Relaxed crystal structures

Rb3AlSb2 (Ibam), relaxed in r2SCAN+rVV10:
{"group": "Ibam", "cell": {"a": 8.681, "b": 15.373, "c": 7.246}, "sites": [["Rb", "4a", 0, 0, 0.25], ["Rb", "8j", 0.2058, 0.3248, 0], ["Al", "4b", 0.5, 0, 0.25], ["Sb", "8j", 0.1771, 0.5909, 0]]}

RbCdSb (P63/mmc), relaxed in r2SCAN+rVV10:
{"group": "P6_3/mmc", "cell": {"a": 4.831, "c": 10.784}, "sites": [["Rb", "2a", 0, 0, 0], ["Cd", "2c", "1/3", "2/3", 0.25], ["Sb", "2d", "1/3", "2/3", 0.75]]}

RbCaSb (P63/mmc), relaxed in r2SCAN+rVV10:
{"group": "P6_3/mmc", "cell": {"a": 5.717, "c": 7.048}, "sites": [["Rb", "2a", 0, 0, 0], ["Ca", "2c", "1/3", "2/3", 0.25], ["Sb", "2d", "1/3", "2/3", 0.75]]}

RbCaSb (P-6m2), relaxed in r2SCAN+rVV10:
{"group": "P-6m2", "cell": {"a": 5.246, "c": 5.565}, "sites": [["Rb", "1a", 0, 0, 0], ["Ca", "1d", "1/3", "2/3", 0.5], ["Sb", "1f", "2/3", "1/3", 0.5]]}

RbCdSb (P-6m2), relaxed in r2SCAN+rVV10:
{"group": "P-6m2", "cell": {"a": 4.812, "c": 5.51}, "sites": [["Rb", "1a", 0, 0, 0], ["Cd", "1d", "1/3", "2/3", 0.5], ["Sb", "1f", "2/3", "1/3", 0.5]]}

RbMgSb (P-6m2), relaxed in r2SCAN+rVV10:
{"group": "P-6m2", "cell": {"a": 4.8, "c": 5.628}, "sites": [["Rb", "1a", 0, 0, 0], ["Mg", "1d", "1/3", "2/3", 0.5], ["Sb", "1f", "2/3", "1/3", 0.5]]}

RbCdSb (P4/nmm), relaxed in r2SCAN+rVV10:
{"group": "P4/nmm", "origin": 2, "cell": {"a": 4.869, "c": 8.495}, "sites": [["Cd", "2a", 0.75, 0.25, 0], ["Sb", "2c", 0.25, 0.25, 0.2002], ["Rb", "2c", 0.25, 0.25, 0.6552]]}
